Relaxed structures from a DFT study of Ruddlesden-Popper Sr3Ti2O7 with 1 La for Sr and 1 Na for Sr in 2 formula units; lowest arrangement found, stress-free

They can include metastable forms, forms that only their symmetry keeps from distorting, and reference structures, such as a clean host or a free molecule. Many lattices were held, and may come from another functional. Learned potentials proposed many of the starting structures, and made any amorphous part.

A crystal, started in the Ruddlesden–Popper n = 2 structure (1 La, 1 Na, 14 O, 4 Sr and 4 Ti atoms), loosely relaxed in PBEsol with the lattice free:
24
Lattice="3.8658 3.8653 -0.0013 3.8569 -3.8565 0.0078 -1.9414 -1.9208 -10.1463" pbc="T T T"
Sr 3.842 -3.833 -10.121
La 3.788 0.004 -10.068
O 1.767 -3.841 -8.386
O -0.007 -1.771 -8.32
O 3.859 -2.06 -8.204
Ti 1.911 -1.918 -8.085
Ti 5.776 -1.905 -8.067
O 2.089 0.025 -8.137
Sr 3.848 -3.849 -6.382
Na 3.901 0.026 -6.355
O 1.861 -2.014 -6.243
O 5.829 -1.782 -6.231
O 3.817 -0.066 -3.903
O 0.081 0.082 -3.944
Sr 1.914 -1.896 -3.798
Sr 5.748 -1.894 -3.795
Ti 3.84 -3.842 -1.961
Ti 3.84 0.021 -2.01
O 5.801 0.236 -1.975
O 3.679 1.948 -2.05
O 4.042 -1.921 -1.845
O 1.935 -0.227 -1.842
O 3.97 0.173 -0.02
O 3.829 3.745 -0.033

A crystal, started in the Ruddlesden–Popper n = 2 structure (1 La, 1 Na, 14 O, 4 Sr and 4 Ti atoms), loosely relaxed in PBEsol with the lattice free:
24
Lattice="3.8747 3.8816 -0.0064 3.8642 -3.8711 0.0059 -1.9366 -1.9246 -10.0996" pbc="T T T"
Sr 3.85 -3.865 -9.981
Sr 3.857 -0.001 -10.037
O 3.857 -1.909 -8.29
O 1.937 0.004 -8.261
O 1.9 -3.884 -8.15
O -0.024 -1.959 -8.115
Ti 1.928 1.934 -8.051
Ti 1.915 -1.936 -8.023
Na 3.864 -3.85 -6.364
Sr 3.846 -0.016 -6.404
O 5.709 -2.005 -6.151
O 1.993 -1.877 -6.209
O 3.641 -4.031 -3.957
O 4.04 -0.029 -4.003
Sr 1.912 -1.963 -3.786
La 5.815 -1.809 -3.766
O 1.925 0.069 -2.206
O 3.837 -1.951 -2.096
O 3.888 1.919 -1.983
Ti 3.866 -3.86 -1.944
O 5.787 -0.065 -1.883
Ti 3.85 0.011 -1.92
O 3.722 -0.077 -0.076
O 0.107 0.027 -0.074

A crystal, started in the Ruddlesden–Popper n = 2 structure (1 La, 1 Na, 14 O, 4 Sr and 4 Ti atoms), loosely relaxed in PBEsol with the lattice free:
24
Lattice="3.8943 3.8857 0.0067 3.8837 -3.8751 0.0089 -1.9677 -1.9401 -10.0334" pbc="T T T"
O 1.947 -0.001 -8.193
O 0.017 -1.937 -8.06
Ti 1.948 -1.94 -8.148
O 3.887 -1.923 -8.143
O 1.95 -3.862 -8.002
Ti 1.951 1.957 -8.032
Sr 0.027 0.019 -6.329
Sr 3.872 0.007 -6.33
O 1.903 1.869 -6.168
O 2.007 -1.865 -6.035
O 0.066 -0.203 -3.909
O 4.018 0.198 -3.918
La 1.843 -1.917 -3.708
Na 1.993 1.97 -3.747
O 3.849 -1.925 -2.129
Ti 3.871 -3.857 -1.98
O 1.987 -0.008 -2.005
Ti 3.882 0.015 -2.04
O 5.863 0.032 -1.923
O 3.984 1.941 -1.81
Sr 1.971 1.947 -0.055
O 3.968 -3.743 -0.03
Sr 1.963 -1.928 -0.005
O 3.887 -0.122 -0.005

A crystal, started in the Ruddlesden–Popper n = 2 structure (1 La, 1 Na, 14 O, 4 Sr and 4 Ti atoms), relaxed in PBEsol with the lattice free:
24
Lattice="3.8657 3.8677 0.0015 3.8583 -3.8603 -0.0079 -1.9244 -1.9461 -10.1495" pbc="T T T"
La 3.88 -3.85 -10.053
O 5.652 -2.065 -10.13
O 2.095 -1.975 -10.119
Sr 3.875 -0.039 -10.033
O 2.084 -3.915 -8.274
O 0.011 -2.008 -8.326
O 1.808 -0.047 -8.184
O 3.878 -1.911 -8.081
Ti 1.942 -1.971 -8.037
Ti 1.951 1.896 -8.017
Sr 0.01 -0.056 -6.328
Na 3.88 0.006 -6.305
O 1.838 -2.053 -6.192
O 2.059 1.907 -6.183
O 0.091 -0.001 -3.881
O 3.769 -0.089 -3.849
Sr 1.954 -1.981 -3.746
Sr 1.956 1.848 -3.743
O 5.804 -0.264 -1.984
Ti 3.879 -0.039 -1.952
Ti 0.01 -0.039 -1.912
O 4.061 1.892 -1.929
O 3.682 -1.98 -1.841
O 1.935 0.194 -1.742

A crystal, started in the Ruddlesden–Popper n = 2 structure (1 La, 1 Na, 14 O, 4 Sr and 4 Ti atoms), relaxed in r2SCAN+rVV10 with the lattice free:
24
Lattice="3.8691 3.8667 0.0015 3.8648 -3.8624 -0.0046 -1.9305 -1.9413 -10.1843" pbc="T T T"
O 2.028 -1.969 -10.151
O 1.853 1.83 -10.156
La 0.021 -0.015 -10.085
Sr 3.879 -0.042 -10.067
O 2.1 -3.913 -8.28
O 0.008 -2.034 -8.294
O 1.792 -0.044 -8.219
Ti 1.944 -1.972 -8.058
O 3.88 -1.893 -8.146
Ti 1.949 1.894 -8.04
Sr 0.009 -0.047 -6.341
Na 3.883 -0.005 -6.345
O 1.875 -2.028 -6.211
O 2.013 1.898 -6.203
O 3.82 -0.07 -3.867
O 0.054 -0.018 -3.89
Sr 1.949 -1.98 -3.761
Sr 1.951 1.87 -3.762
Ti 3.881 -0.041 -1.962
O 3.706 -1.979 -1.863
O 5.811 -0.248 -1.94
Ti 0.009 -0.041 -1.918
O 4.045 1.893 -1.919
O 1.938 0.171 -1.801

A crystal, started in the Ruddlesden–Popper n = 2 structure (1 La, 1 Na, 14 O, 4 Sr and 4 Ti atoms), relaxed in LDA with the lattice free:
24
Lattice="3.8293 3.8301 0.0018 3.8214 -3.8221 -0.008 -1.9064 -1.9279 -10.0553" pbc="T T T"
O 5.611 -2.037 -10.031
O 2.06 -1.948 -10.024
La 0.024 -0.006 -9.957
Sr 3.839 -0.045 -9.938
O 2.079 -3.875 -8.199
O 0.011 -2.003 -8.243
O 1.773 -0.045 -8.109
Ti 1.924 -1.954 -7.961
O 3.84 -1.869 -8.006
Ti 1.933 1.875 -7.943
Sr 0.009 -0.055 -6.266
Na 3.846 0.019 -6.239
O 1.814 -2.039 -6.126
O 2.043 1.883 -6.117
O 3.743 -0.088 -3.826
O 0.083 -0.001 -3.848
Sr 1.935 -1.965 -3.714
Sr 1.936 1.833 -3.714
O 5.75 -0.264 -1.957
Ti 0.01 -0.043 -1.897
Ti 3.841 -0.042 -1.937
O 4.025 1.874 -1.91
O 3.645 -1.959 -1.823
O 1.918 0.193 -1.739
